Relaxed structures: Pm-3m LaPd3(100) on I-4 Zr3Te(100)

4 cells of LaPd3(100) on 1 of Zr3Te(100), with [011] along [001]; the film is strained by −4.0% and −4.5% in the plane and +3.9% along its normal. The learned potential PET-MAD placed the film on the substrate, for up to three pairs of terminations. DFT then relaxed up to 6 Å on each side of the interface, with the rest of the substrate held and the rest of the film rigid, and the same atoms of each slab alone.

The interface (12 La, 36 Pd, 12 Te and 36 Zr atoms), relaxed in r2SCAN+rVV10:
96
Lattice="5.649 0 0 0 11.3652 0 0 0 43.2" pbc="T T F"
Zr 1.402 6.014 7.219
Te 4.211 5.896 7.454
Zr 2.754 8.556 7.599
Zr 0.042 2.401 7.978
Te 1.105 10.938 8.314
Zr 2.689 3.625 8.629
Zr 5.635 8.117 8.882
Zr 3.966 11.13 9.386
Zr 0.165 4.78 9.876
Zr 2.712 6.822 10.016
Te 4.326 2.397 10.612
Zr 1.472 1.55 10.658
Zr 1.541 9.754 11.108
Te 4.376 8.969 11.365
Zr 2.6 4.495 11.927
Zr 0.235 6.626 12.175
Zr 4.114 0.216 12.56
Zr 0.075 3.214 13.069
Te 1.282 0.367 13.357
Zr 2.75 7.799 13.421
Te 4.106 5.316 14.231
Zr 5.574 9.249 14.166
Zr 2.899 2.469 14.519
Zr 1.289 5.466 15.028
Zr 3.04 10.431 15.465
Zr 5.433 1.17 15.7
Te 1.543 8.087 16.268
Zr 4.36 7.29 16.419
Zr 4.36 4.075 16.851
Te 1.543 3.278 17.002
Zr 5.433 10.195 17.57
Zr 3.04 0.935 17.805
Zr 1.232 5.891 18.212
Zr 2.859 8.927 18.734
Te 4.04 6.077 19.001
Zr 5.552 2.1 19.081
Zr 2.719 3.543 19.839
Te 1.28 11.047 19.98
Zr 5.648 8.186 20.195
Zr 4.114 11.11 20.71
Zr 0.134 4.731 21.012
Zr 2.481 6.847 21.283
Te 4.32 2.294 21.903
Zr 1.505 1.56 22.373
Te 4.103 9.01 22.63
Zr 1.353 9.79 22.66
Zr 2.755 4.552 23.099
Zr 5.636 6.664 23.319
Pd 5.644 3.688 23.715
Pd 3.933 0.211 23.788
Pd 2.524 7.452 24.228
Pd 1.24 0.121 24.787
Pd 2.539 2.484 24.777
Pd 5.592 9.095 24.843
Pd 1.309 5.326 25.297
Pd 4.155 5.424 25.261
La 5.357 1.559 26.626
La 2.878 9.795 26.599
La 5.624 7.206 27.147
Pd 2.787 7.006 27.206
Pd 2.561 1.201 27.259
Pd 0.042 10.107 27.314
La 2.697 4.069 27.363
Pd 5.515 4.257 27.404
Pd 4.172 8.546 29.247
Pd 4.126 11.329 29.213
Pd 1.247 2.739 29.341
Pd 4.125 2.724 29.335
Pd 1.403 8.523 29.264
Pd 1.316 11.327 29.346
Pd 1.317 5.678 29.367
Pd 4.139 5.686 29.373
Pd 2.727 1.385 31.494
La 5.553 1.384 31.491
La 2.728 4.225 31.491
Pd 5.551 4.226 31.494
Pd 2.727 7.068 31.494
La 5.553 7.066 31.491
La 2.728 9.908 31.491
Pd 5.551 9.909 31.494
Pd 1.315 2.806 33.686
Pd 4.141 2.807 33.685
Pd 1.316 5.648 33.685
Pd 4.139 5.647 33.686
Pd 1.315 8.489 33.686
Pd 4.141 8.489 33.685
Pd 1.316 11.33 33.685
Pd 4.139 11.33 33.686
Pd 2.729 1.386 35.606
Pd 5.553 4.227 35.606
Pd 2.729 7.069 35.606
Pd 5.553 9.91 35.606
La 5.553 1.387 36.036
La 2.728 4.228 36.036
La 5.553 7.07 36.036
La 2.728 9.911 36.036

The strained slab of Pm-3m LaPd3(100) alone (12 La and 36 Pd atoms), relaxed in r2SCAN+rVV10:
48
Lattice="5.649 0 0 0 11.3652 0 0 0 25.6" pbc="T T F"
Pd 1.726 0.412 7.252
Pd 3.69 2.391 7.252
Pd 0.865 3.255 7.252
Pd 4.549 5.234 7.254
Pd 1.725 6.093 7.253
Pd 3.69 8.071 7.252
Pd 0.865 8.936 7.251
Pd 4.55 10.916 7.252
La 5.534 1.401 9.257
La 2.711 4.24 9.258
La 5.536 7.084 9.258
La 2.71 9.923 9.254
Pd 2.71 1.4 9.658
Pd 5.535 4.243 9.658
Pd 2.711 7.082 9.658
Pd 5.535 9.926 9.658
Pd 1.294 2.826 11.646
Pd 4.118 2.815 11.646
Pd 1.304 5.667 11.647
Pd 4.128 5.657 11.647
Pd 1.294 8.508 11.646
Pd 4.119 8.498 11.646
Pd 1.303 11.349 11.646
Pd 4.127 11.339 11.646
Pd 2.711 1.4 13.798
La 5.537 1.399 13.796
La 2.712 4.24 13.796
Pd 5.535 4.242 13.798
Pd 2.711 7.083 13.798
La 5.537 7.082 13.796
La 2.712 9.923 13.796
Pd 5.535 9.924 13.798
Pd 1.299 2.821 15.99
Pd 4.125 2.822 15.989
Pd 1.3 5.663 15.989
Pd 4.123 5.662 15.99
Pd 1.299 8.504 15.99
Pd 4.125 8.504 15.989
Pd 1.3 11.346 15.989
Pd 4.123 11.345 15.99
Pd 2.713 1.401 17.91
Pd 5.537 4.242 17.91
Pd 2.713 7.084 17.91
Pd 5.537 9.925 17.91
La 5.537 1.402 18.341
La 2.712 4.244 18.341
La 5.537 7.085 18.341
La 2.712 9.926 18.341

The interface (12 La, 36 Pd, 12 Te and 36 Zr atoms), relaxed in r2SCAN+rVV10:
96
Lattice="5.649 0 0 0 11.3652 0 0 0 43.2" pbc="T T F"
Zr 0.095 2.24 7.13
Te 1.319 10.825 7.43
Zr 2.727 3.932 7.754
Zr 0.145 7.932 8.109
Zr 4.163 11.161 8.452
Zr 0.166 4.798 8.895
Zr 2.701 6.817 9.176
Te 4.32 2.414 9.641
Zr 1.487 1.575 9.682
Zr 1.484 9.718 10.232
Te 4.334 8.975 10.38
Zr 2.589 4.487 10.973
Zr 0.215 6.643 11.191
Zr 4.118 0.241 11.574
Zr 0.033 3.177 12.146
Te 1.282 0.367 12.411
Zr 2.75 7.799 12.476
Zr 5.574 9.249 13.221
Te 4.106 5.316 13.286
Zr 2.899 2.469 13.574
Zr 1.289 5.466 14.082
Zr 3.04 10.431 14.52
Zr 5.433 1.17 14.755
Te 1.543 8.087 15.323
Zr 4.36 7.29 15.473
Zr 4.36 4.075 15.906
Te 1.543 3.278 16.057
Zr 5.433 10.195 16.625
Zr 3.04 0.935 16.86
Zr 1.289 5.899 17.297
Zr 2.899 8.896 17.806
Zr 5.579 2.086 18.14
Te 4.106 6.049 18.094
Zr 2.758 3.593 18.864
Te 1.259 10.877 19.021
Zr 0.055 8.14 19.3
Zr 4.115 11.195 19.756
Zr 0.221 4.78 20.199
Zr 2.551 6.854 20.4
Zr 1.478 1.633 20.897
Te 4.335 2.461 21.009
Te 4.159 9.033 21.654
Zr 1.32 9.828 21.897
Zr 2.774 4.68 22.352
Zr 0.008 6.683 22.506
Zr 4.43 0.291 23.014
Pd 2.604 7.45 23.313
Zr 0.028 3.5 23.452
Te 1.724 1.121 23.638
Pd 1.203 10.158 24.646
Pd 3.174 3.139 24.664
Pd 4.274 5.585 24.714
Pd 3.877 9.668 24.657
Pd 1.428 5.305 24.767
Pd 0.199 7.777 24.879
Pd 5.221 1.353 25.258
La 2.574 7.085 26.87
La 2.495 1.269 26.969
La 5.333 4.069 27.121
La 5.349 9.833 27.188
Pd 2.501 4.169 27.285
Pd 2.524 9.852 27.311
Pd 5.362 6.92 27.402
Pd 5.334 1.27 27.819
Pd 1.149 2.763 29.44
Pd 3.863 2.77 29.433
Pd 1.128 5.56 29.363
Pd 3.917 5.56 29.358
Pd 1.132 8.363 29.362
Pd 3.929 8.362 29.363
Pd 1.152 11.173 29.461
Pd 3.877 11.168 29.467
La 2.519 1.278 31.578
Pd 5.343 1.279 31.58
Pd 2.518 4.121 31.58
La 5.344 4.119 31.578
La 2.519 6.961 31.578
Pd 5.343 6.962 31.58
Pd 2.518 9.803 31.58
La 5.344 9.802 31.578
Pd 1.107 2.701 33.771
Pd 3.93 2.7 33.772
Pd 1.106 5.542 33.772
Pd 3.932 5.542 33.771
Pd 1.107 8.383 33.771
Pd 3.93 8.383 33.772
Pd 1.106 11.224 33.772
Pd 3.932 11.225 33.771
Pd 5.344 1.28 35.692
Pd 2.52 4.122 35.692
Pd 5.344 6.963 35.692
Pd 2.52 9.804 35.692
La 2.519 1.281 36.122
La 5.344 4.123 36.122
La 2.519 6.964 36.122
La 5.344 9.805 36.122

The interface (12 La, 36 Pd, 12 Te and 36 Zr atoms), relaxed in r2SCAN+rVV10:
96
Lattice="5.649 0 0 0 11.3652 0 0 0 43.2" pbc="T T F"
Zr 2.995 10.368 7.278
Te 1.529 7.871 7.375
Zr 5.625 1.153 7.503
Zr 4.368 7.285 7.945
Te 1.676 3.407 8.287
Zr 4.484 4.068 8.54
Zr 5.558 10.129 8.992
Zr 3.006 0.897 9.309
Zr 1.305 5.983 9.646
Zr 2.88 8.875 10.1
Zr 5.643 2.107 10.514
Te 4.13 6.099 10.51
Zr 2.779 3.608 11.297
Te 1.29 10.957 11.383
Zr 0.07 8.172 11.664
Zr 4.117 11.121 12.194
Zr 0.216 4.748 12.586
Zr 2.609 6.853 12.822
Te 4.367 2.404 13.39
Zr 1.535 1.607 13.54
Zr 1.535 9.758 13.973
Te 4.367 8.961 14.123
Zr 2.609 4.512 14.691
Zr 0.216 6.617 14.927
Zr 4.114 0.216 15.364
Zr 0.075 3.214 15.873
Te 1.282 0.367 16.161
Zr 2.75 7.799 16.226
Te 4.106 5.316 17.035
Zr 5.574 9.249 16.97
Zr 2.899 2.469 17.323
Zr 1.289 5.466 17.832
Zr 3.022 10.439 18.267
Zr 5.431 1.137 18.534
Te 1.531 8.125 19.077
Zr 4.339 7.328 19.163
Zr 4.388 4.038 19.638
Te 1.574 3.25 19.801
Zr 5.4 10.184 20.414
Zr 2.988 0.869 20.631
Zr 1.341 5.914 20.926
Zr 2.851 8.909 21.623
Te 4.152 6.061 21.712
Zr 5.629 1.993 21.883
Zr 2.941 3.479 22.631
Te 0.976 10.899 22.896
Zr 0.06 8.049 23.049
Pd 0.272 4.438 23.122
Pd 2.163 6.52 23.533
Zr 3.624 0.301 23.788
Pd 2.19 9.177 24.627
Pd 4.915 2.341 24.69
Pd 1.9 2.362 24.752
Pd 3.702 4.701 24.931
Pd 4.242 7.23 25.044
Pd 4.991 9.781 25.008
La 0.83 5.68 26.264
La 0.827 0.132 26.75
Pd 3.627 0.106 27.011
La 3.487 2.967 27.225
Pd 0.597 8.527 27.18
Pd 0.653 2.967 27.272
La 3.397 8.619 27.319
Pd 3.575 5.799 27.396
Pd 2.092 1.476 29.244
Pd 4.934 1.485 29.248
Pd 4.923 10.084 29.248
Pd 2.058 4.38 29.276
Pd 4.951 4.376 29.302
Pd 2.009 7.167 29.282
Pd 4.926 7.192 29.318
Pd 2.043 10.081 29.267
La 0.664 0.096 31.449
La 3.488 2.937 31.449
La 0.664 5.779 31.449
La 3.488 8.62 31.449
Pd 3.487 0.098 31.451
Pd 0.662 2.939 31.451
Pd 3.487 5.78 31.451
Pd 0.662 8.621 31.451
Pd 2.075 1.518 33.643
Pd 4.9 1.519 33.642
Pd 2.076 4.36 33.642
Pd 4.899 4.36 33.643
Pd 2.075 7.201 33.643
Pd 4.9 7.202 33.642
Pd 2.076 10.043 33.642
Pd 4.899 10.042 33.643
Pd 3.489 0.098 35.563
Pd 0.664 2.94 35.563
Pd 3.489 5.781 35.563
Pd 0.664 8.622 35.563
La 0.664 0.099 35.993
La 3.488 2.941 35.993
La 0.664 5.782 35.993
La 3.488 8.623 35.993
